Relaxed structures: amorphous Y55Zr18Nb15Ti12 oxide

A learned potential made each cell by melting and quenching, and DFT then relaxed it at 0 K.

A cell of the glass, with its volume free (Nb6O65Ti4Y20Zr6), relaxed in r2SCAN+rVV10:
101
Lattice="10.9261 0 0 0 10.9261 0 0 0 10.9261" pbc="T T T"
O 3.027 2.936 0.219
O 0.385 8.197 0.388
Y 3.107 8.571 0.407
O 9.491 10.203 0.594
O 0.561 4.891 0.673
O 6.7 9.773 0.653
Zr 9.204 4.996 0.769
O 7.638 6.924 0.763
Nb 9.235 8.163 0.773
Nb 4.051 1.135 0.942
O 9.506 2.983 0.893
O 5.077 7.631 1.203
Ti 6.004 5.833 1.434
O 4.201 10.289 1.589
O 7.382 4.56 1.735
Zr 0.008 1.215 1.825
Y 7.594 2.344 1.948
O 4.33 5.162 1.867
O 2.386 1.207 1.951
O 5.304 2.041 2.005
O 9.868 6.602 2.047
Y 2.428 3.791 2.203
O 2.489 8.248 2.463
O 8.375 8.646 2.533
Zr 6.205 8.982 2.512
O 9.16 1.125 2.746
O 0.373 10.379 2.78
O 0.649 2.794 3.066
Y 0.687 7.415 3.161
O 6.335 6.83 3.274
Y 3.925 6.836 3.446
Y 2.621 10.317 3.408
O 1.513 5.398 3.517
O 6.901 10.398 3.795
Y 8.508 6.668 3.891
O 4.69 8.854 3.941
Y 9.141 10.265 3.902
O 9.427 4.636 4.003
O 6.929 2.819 4.071
O 3.78 3.56 4.13
O 4.281 0.594 4.253
Nb 5.094 2.279 4.275
Zr 0.277 4.065 4.612
O 10.138 8.174 4.595
O 2.043 7.847 5.096
O 1.371 0.09 5.247
O 4.273 6.11 5.443
O 10.002 2.28 5.463
Y 5.503 10.148 5.592
Y 8.142 3.686 5.807
O 1.574 2.837 5.988
O 8.195 6.103 5.954
O 5.2 2.303 6.125
O 9.762 10.67 6.122
Y 0.477 9.093 6.214
Nb 0.458 1.338 6.348
O 7.32 8.797 6.343
O 1.901 5.348 6.385
Y 6.171 6.824 6.463
O 7.225 0.475 6.594
Y 3.963 4.073 6.648
O 10.272 4.642 6.634
Nb 2.961 7.009 6.684
O 6.203 4.659 6.781
O 4.371 8.445 6.771
O 4.338 0.161 7.342
Nb 8.296 10.092 7.357
Ti 0.898 4.277 7.629
O 1.111 0.083 7.84
O 1.908 8.244 7.785
O 9.924 8.593 7.772
O 7.754 2.86 7.978
O 3.962 5.984 8.013
Y 9.369 6.472 7.99
O 0.178 2.525 8.167
Y 5.921 1.374 8.316
Zr 3.358 9.704 8.323
O 2.528 3.623 8.432
O 7.159 6.598 8.435
Zr 6.751 4.533 8.771
O 0.546 5.656 8.784
O 9.197 0.187 8.889
O 5.12 3.38 8.888
O 6.849 10.15 8.859
Y 2.012 1.686 9.445
Y 9.347 2.364 9.597
O 4.421 8.666 9.561
Y 0.019 9.928 9.671
O 8.585 4.49 9.778
O 4.301 0.912 10.027
Y 3.725 4.774 10.018
O 8.536 8.653 9.972
O 2.211 10.175 10.031
Y 6.364 7.896 10.066
O 9.764 6.579 10.375
O 5.767 5.526 10.473
Ti 7.869 10.581 10.454
O 7.464 1.446 10.64
Ti 0.739 6.318 10.554
O 2.549 6.551 10.646
O 0.284 1.191 10.672

A cell of the glass, with its volume free (Nb5O63Ti4Y19Zr7), relaxed in r2SCAN+rVV10:
98
Lattice="10.7548 0 0 0 10.7548 0 0 0 10.7548" pbc="T T T"
O 2.768 3.825 0.039
O 3.836 9.463 -0.001
Y 7.515 9.45 0.308
O 8.466 2.776 0.509
O 0.276 3.034 0.459
O 7.72 5.451 0.569
O 9.363 10.717 0.583
O 3.616 1.213 0.659
O 9.401 8.187 0.743
O 6.542 0.76 1.131
O 1.104 0.291 1.164
O 1.301 8.482 1.171
O 10.46 5.749 1.276
O 6.695 7.696 1.435
O 5.311 5.047 1.678
Nb 10.514 9.552 1.693
Y 9.831 1.745 1.797
Zr 3.012 10.31 1.756
Y 6.964 3.557 1.873
Y 1.45 4.209 1.96
O 2.524 6.137 2.113
Zr 8.464 6.701 2.075
O 4.4 7.607 2.616
O 7.528 9.636 2.78
Ti 4.165 5.74 2.888
O 4.925 10.151 2.926
Ti 6.647 0.49 2.979
O 8.234 4.942 3.203
O 10.091 7.97 3.195
O 10.129 10.627 3.198
O 8.068 1.852 3.275
O 5.545 2.217 3.256
O 0.242 2.829 3.276
Zr 1.335 7.337 3.319
Ti 5.854 8.418 3.274
O 1.908 9.4 3.33
O 2.815 1.012 3.447
O 3.295 3.871 3.4
O 0.942 5.426 3.911
O 7.332 7.245 3.938
Nb 4.01 2.259 4.299
Y 0.718 1.075 4.603
Y 9.996 4.331 4.601
O 4.5 5.844 4.693
Y 8.75 9.069 4.896
O 7.039 0.103 4.973
O 5.236 8.524 5.045
Y 3.285 9.558 5.003
Ti 7.451 5.628 5.201
O 2.027 7.531 5.243
Zr 8.26 1.691 5.48
O 7.651 3.73 5.484
Y 2.631 4.725 5.488
O 4.369 0.711 5.615
O 2.185 2.496 5.559
O 9.047 6.135 5.674
O 9.65 0.137 5.821
O 10.126 2.55 5.922
O 4.506 3.275 5.963
O 1.771 10.723 6.197
O 0.574 4.757 6.376
Y 4.795 7.056 6.722
O 10.019 8.443 6.718
O 6.49 5.716 6.776
O 7.324 8.629 6.775
Y 6.006 10.498 6.989
Zr 3.045 1.384 7.149
Y 0.645 6.78 7.086
O 7.357 1.572 7.278
O 3.986 9.337 7.289
O 2.9 5.886 7.361
Y 6.113 3.536 7.575
Zr 0.109 3.327 7.725
Y 0.258 10.219 7.708
O 4.763 1.467 8.188
Nb 8.509 8.146 8.203
O 2.222 2.978 8.271
O 9.023 3.545 8.485
O 10.674 1.435 8.677
O 1.43 8.346 8.654
O 2.409 0.09 8.799
O 9.737 6.777 8.794
O 4.712 7.665 8.92
O 9.067 9.771 8.904
O 4.803 4.844 9.014
O 0.774 5.017 9.09
Nb 3.273 8.871 9.065
Y 8.429 1.473 9.339
Nb 2.898 4.914 9.265
O 6.559 10.61 9.361
O 7.26 7.724 9.527
O 6.407 2.743 9.79
O 2.778 6.558 10.135
Zr 5.291 1.206 10.189
Y 1.768 1.779 10.261
Y 9.473 4.518 10.394
Y 0.581 7.047 10.436
Y 5.754 6.389 10.575

A cell of the glass, with its volume free (Nb5O63Ti5Y19Zr6), relaxed in r2SCAN+rVV10:
98
Lattice="10.9764 0 0 0 10.9764 0 0 0 10.9764" pbc="T T T"
Y 1.342 2.149 0.011
Y 8.524 2.374 0.317
Y 9.27 9.756 0.376
O 4.956 8.02 0.506
Y 6.307 5.144 0.64
O 8.361 4.671 0.673
Y 10.442 5.147 0.653
Ti 1.693 9.597 0.821
O 10.493 2.912 1.065
O 1.365 0.296 1.53
O 3.162 5.517 1.518
O 4.396 0.867 1.55
O 4.94 3.422 1.646
Zr 5.33 9.804 1.555
O 6.937 1.388 1.66
O 1.434 7.923 1.681
O 9.398 0.542 1.811
O 9.673 8.049 1.823
O 7.439 9.731 1.817
O 3.31 9.483 2.028
O 1.983 2.94 2.058
Nb 3.343 4.041 2.613
O 6.707 6.017 2.585
O 10.863 5.766 2.742
Y 3.423 7.389 2.843
Y 0.074 1.673 2.937
Y 7.819 7.827 2.995
Nb 5.647 1.967 3.05
Ti 0.146 7.923 3.065
O 5.497 8.347 3.108
Nb 8.076 0.171 3.176
Y 3.019 0.131 3.47
O 5.355 10.914 3.575
O 0.291 9.546 3.738
O 6.448 3.587 3.763
O 4.001 2.381 3.876
O 4.369 5.326 3.922
O 10.522 3.492 4.184
O 7.136 1.41 4.263
Ti 6.31 5.337 4.278
O 1.569 6.98 4.285
O 9.52 0.82 4.373
O 2.118 4.232 4.416
Nb 0.478 5.165 4.403
O 7.961 9.67 4.388
O 1.491 1.16 4.48
O 9.685 7.534 4.518
O 8.219 5.002 4.837
O 3.411 9.099 4.905
O 7.036 7.23 5.104
Y 5.71 9.228 5.113
Y 8.587 2.827 5.238
Y 10.04 9.81 5.691
Nb 8.751 6.54 5.87
Y 3.747 4.28 5.99
O 5.784 5.286 6.136
O 10.634 5.622 6.07
Ti 2.472 8.139 6.217
Y 1.384 1.987 6.383
O 3.705 2.018 6.574
O 6.789 2.628 6.598
O 3.45 6.559 6.558
O 0.757 8.524 6.721
O 5.811 10.735 6.688
O 10.208 2.678 6.868
O 0.33 0.172 7.017
Ti 5.401 1.473 6.981
O 8.749 7.971 7.194
O 8.68 10.901 7.258
O 1.841 4.064 7.418
O 8.473 5.363 7.508
Zr 5.156 6.384 7.777
O 3.101 8.996 7.761
O 4.717 4.368 8.17
Y 10.611 4.52 8.154
O 5.814 8.301 8.208
Zr 9.789 1.205 8.318
Y 6.986 3.767 8.465
Y 1.208 9.815 8.589
Y 7.066 10.299 8.642
O 5.793 1.447 8.753
Zr 8.365 6.993 8.99
O 9.05 3.039 9.157
Y 2.889 4.603 9.326
O 3.802 6.68 9.323
O 0.539 0.978 9.376
O 6.663 5.878 9.413
O 10.018 6.219 9.658
Zr 4.332 8.648 9.695
O 8.596 0.488 9.946
O 8.046 8.7 9.928
O 0.886 4.216 10.088
O 3.394 2.592 10.229
O 2.765 9.808 10.299
O 5.469 10.451 10.444
O 6.452 3.162 10.548
O 0.279 9.351 10.573
Zr 5.067 1.688 10.758

A cell of the glass, with its volume free (Nb5O63Ti4Y19Zr7), relaxed in r2SCAN+rVV10:
98
Lattice="10.8571 0 0 0 10.8571 0 0 0 10.8571" pbc="T T T"
Y 8.088 4.193 0.34
O 6.01 8.997 0.314
O 0.438 6.995 0.382
O 8.896 8.611 0.648
O 1.833 4.607 0.675
O 2.882 9.974 0.705
Ti 0.092 5.12 0.78
O 6.708 5.894 0.84
O 7.862 0.314 0.93
O 3.919 6.878 1.022
O 1.949 1.983 1.252
O 9.196 5.889 1.344
O 10.089 3.361 1.509
Zr 4.297 8.817 1.516
O 10.541 0.287 1.635
Nb 10.073 7.52 1.729
O 7.427 2.818 1.996
O 4.672 3.892 2.083
Y 5.435 1.741 2.237
Zr 5.296 5.781 2.183
Y 7.339 9.387 2.199
Zr 9.089 1.71 2.309
Y 1.891 0.215 2.487
Y 2.579 3.538 2.639
O 5.374 10.346 2.691
O 0.468 5.871 2.756
O 0.367 8.601 2.84
O 5.757 7.871 2.973
O 3.16 9.082 3.246
O 8.682 7.877 3.327
O 3.493 1.655 3.403
O 8.424 10.741 3.615
O 3.731 6.151 3.711
O 0.712 3.055 3.868
Y 1.876 7.343 3.992
O 8.877 5.235 4.098
O 6.223 5.317 4.055
Nb 10.702 4.673 4.246
O 9.078 2.157 4.312
O 6.276 1.732 4.456
Zr 4.877 9.115 4.583
Y 9.968 9.354 4.608
O 0.938 0.002 4.654
Zr 7.614 6.766 4.897
Y 7.505 3.625 4.973
O 3.285 4.028 4.961
Ti 7.599 0.617 5.167
O 1.143 5.678 5.172
Nb 4.554 5.389 5.311
O 6.564 10.027 5.515
O 3.814 10.675 5.526
Y 4.085 2.002 5.611
O 5.678 7.335 5.658
O 3.291 8.292 5.739
O 0.76 8.429 5.741
Y 0.058 1.795 5.78
Ti 2.125 9.886 5.842
O 10.352 4.035 6.043
O 8.647 8.115 5.986
O 5.555 3.906 6.097
O 2.028 2.245 6.443
O 9.195 10.712 6.383
O 7.759 5.397 6.481
O 7.764 1.991 6.671
Y 1.884 4.397 6.91
O 3.809 5.736 7.047
Ti 8.268 9.187 7.479
O 1.709 10.108 7.533
Y 4.541 8.041 7.725
O 10.267 2.545 7.937
Y 9.563 4.998 7.948
O 4.839 2.166 7.979
O 0.613 5.932 7.959
Y 0.588 8.051 8.046
Y 6.064 4.609 8.218
O 6.67 8.813 8.252
Nb 8.677 1.694 8.368
O 9.211 8.112 8.555
O 4.352 10.013 8.848
O 8.261 10.712 8.936
O 2.422 3.797 9.049
O 2.63 7.895 9.031
O 5.299 6.566 9.1
O 7.524 2.822 9.255
O 7.835 5.416 9.262
O 2.384 1.242 9.513
Nb 3.943 2.466 9.518
Zr 2.474 10.077 9.557
O 0.41 9.684 9.812
Y 6.144 10.708 9.833
O 4.758 4.13 9.98
Y 3.184 5.846 9.996
Y 7.204 7.324 10.008
O 9.764 1.527 10.15
O 10.255 4.467 10.077
Y 0.834 2.618 10.357
O 4.961 1.435 10.83
Zr 9.701 10.489 10.767

A cell of the glass, with its volume free (Nb6O65Ti4Y20Zr6), relaxed in r2SCAN+rVV10:
101
Lattice="10.9986 0 0 0 10.9986 0 0 0 10.9986" pbc="T T T"
O 3.173 4.172 0.144
Y 1.428 8.424 0.608
O 6.712 9.085 0.596
O 8.506 10.946 0.599
O 4.198 6.888 0.697
Ti 10.464 0.666 0.86
O 5.946 4.979 1.022
O 1.642 6.071 1.193
Zr 5.966 7.285 1.317
O 0.961 1.69 1.438
Nb 8.759 9.214 1.534
Zr 0 3.59 1.661
Y 5.819 10.807 1.701
Y 7.571 3.775 1.846
O 9.462 2.308 1.937
O 4.078 1.293 1.963
Y 3.626 5.194 2.065
O 10.387 8.176 2.086
O 8.003 7.371 2.25
O 10.086 10.625 2.422
O 6.81 1.682 2.496
O 9.72 5 2.546
O 2.052 9.142 2.516
O 5.29 8.879 2.664
O 1.451 3.844 3.013
Ti 9.681 6.699 3.145
O 7.661 9.899 3.068
Y 2.379 1.839 3.251
O 5.476 6.469 3.311
Y 8.577 0.93 3.561
O 4.087 3.808 3.769
Y 0.379 9.481 3.846
O 2.982 6.296 3.852
Y 3.581 8.371 3.878
O 7.028 3.967 3.984
Y 5.555 2.293 4.268
O 0.153 7.106 4.285
Y 6.886 7.985 4.271
O 0.719 0.741 4.355
Y 1.369 5.25 4.728
O 8.664 6.683 4.665
Zr 4.825 5.409 5.037
O 3.548 1.339 5.124
O 9.291 2.232 5.214
O 6.845 0.663 5.286
O 2.083 9.475 5.306
O 4.716 9.945 5.313
O 9.678 9.339 5.396
Y 8.103 4.531 5.799
O 6.518 6.162 5.875
O 4.3 7.441 5.852
Zr 0.005 1.672 5.964
O 1.293 3.298 5.978
O 10.304 4.978 5.968
O 3.17 5.094 6.247
Nb 3.093 10.739 6.219
O 5.475 3.388 6.27
O 7.128 8.939 6.304
Y 10.052 7.266 6.363
Ti 6.088 10.512 6.434
Ti 8.944 10.102 6.928
O 1.088 6.453 7.028
O 1.935 0.982 7.127
Y 3.385 3.009 7.108
O 10.416 0.149 7.264
Zr 3.085 6.933 7.388
O 4.746 0.506 7.459
Nb 0.385 4.398 7.533
O 8.372 6.483 7.629
Zr 6.506 7.273 7.713
O 7.532 0.149 7.779
O 8.144 3.5 7.843
O 3.081 9.364 7.771
O 10.704 2.624 7.99
O 4.897 6.127 7.992
Y 6.417 2.189 8.089
O 9.162 8.903 8.171
O 1.974 4.194 8.548
O 5.725 9.152 8.584
O 10.177 4.988 8.774
Y 0.703 0.628 9.018
O 4.731 3.157 9.079
Nb 4.131 10.162 9.324
O 2.835 6.489 9.427
Nb 9.109 3.159 9.513
O 2.849 0.706 9.582
Y 8.979 6.548 9.828
O 6.737 6.782 9.828
Y 7.566 10.024 9.785
O 7.591 2.215 9.978
Y 4.847 5.336 10.01
O 10.146 1.614 10.237
O 0.279 6.899 10.212
O 5.409 0.273 10.388
Nb 1.507 5.469 10.415
O 3.311 9.206 10.583
O 0.387 3.933 10.76
O 9.002 8.52 10.787
Y 3.858 2.086 10.859
O 8.728 4.466 10.858
O 0.386 10.381 10.899

A cell of the glass, with its volume free (Nb5O63Ti5Y19Zr6), relaxed in r2SCAN+rVV10:
98
Lattice="10.8556 0 0 0 10.8556 0 0 0 10.8556" pbc="T T T"
O 8.692 4.078 0.071
Y 3.889 6.273 0.119
O 10.026 9.714 0.131
Zr 10.821 0.759 0.582
O 6.592 2.813 0.596
O 3.488 2.415 0.672
O 5.518 5.087 0.827
O 0.066 6.634 0.801
Y 8.975 7.817 0.784
Nb 5.161 1.692 1.043
O 8.878 1.398 1.166
O 4.289 10.472 1.41
O 6.74 0.366 1.603
Y 1.502 3.846 1.644
O 5.137 7.728 1.56
Ti 5.985 9.314 1.676
Nb 8.45 3.22 1.773
O 2.601 5.891 2.017
Y 1.66 7.877 2.041
O 1.156 1.649 2.089
O 10.101 3.877 2.24
O 7.862 9.199 2.379
O 8.461 6.653 2.624
Y 6.256 6.007 2.688
O 10.14 10.782 2.749
Ti 8.259 0.24 2.79
O 4.895 1.694 2.994
O 7.333 4.093 2.996
O 1.902 10.024 3.04
Zr 3.763 10.841 3.481
O 8.232 1.897 3.589
Y 10.129 5.612 3.627
O 10.823 7.779 3.622
O 5.469 9.709 3.583
Nb 0.763 0.758 3.766
O 4.808 4.807 3.785
O 1.135 4.492 3.921
O 3.118 7.784 4.057
Y 2.949 5.607 4.317
Y 8.495 8.276 4.253
O 2.507 1.423 4.394
O 6.498 7.356 4.435
Y 5.756 3.085 4.533
O 10.624 2.171 4.733
O 8.181 10.59 4.805
Zr 5.03 8.447 5.168
Y 1.375 8.558 5.223
O 3.632 10.023 5.416
O 0.706 10.62 5.43
Nb 8.956 1.651 5.592
O 9.25 5.328 5.625
O 7.371 2.547 5.926
O 0.774 6.565 6.064
Y 0.722 3.976 6.192
O 2.844 4.374 6.178
O 6.131 4.679 6.24
O 4.709 1.798 6.334
O 9.312 8.52 6.346
Y 2.471 0.725 6.543
O 4.022 7.185 6.528
O 6.436 8.969 6.668
Ti 7.819 4.452 6.848
O 9.513 3.107 6.872
O 9.386 0.4 6.965
Ti 7.981 9.95 6.968
Zr 9.922 6.73 7.192
Y 4.361 5.036 7.471
O 1.311 2.325 7.637
O 1.883 9.291 7.581
O 7.989 6.155 7.701
Ti 3.156 7.991 7.939
O 6.866 0.567 8.002
Nb 5.247 1.578 8.09
O 10.778 5.077 8.43
O 3.589 0.709 8.468
O 7.508 3.626 8.535
O 8.368 9.368 8.648
O 2.681 6.444 8.703
O 4.643 3.234 8.825
Y 10.673 9.953 8.763
O 10.683 7.714 8.853
Y 6.649 7.804 8.89
O 4.486 8.677 8.939
Y 9.75 3.102 9.104
O 5.417 5.989 9.182
Y 2.342 2.545 9.548
O 9.657 0.974 9.579
Zr 0.887 6.247 9.849
O 1.472 0.22 10.119
Y 7.657 0.188 10.211
O 5.392 0.767 10.175
Zr 6.809 4.77 10.192
Y 3.421 10.085 10.275
O 7.731 6.554 10.417
O 2.176 4.719 10.474
O 0.457 2.727 10.702
O 2.401 8.097 10.832
O 6.791 9.102 10.811
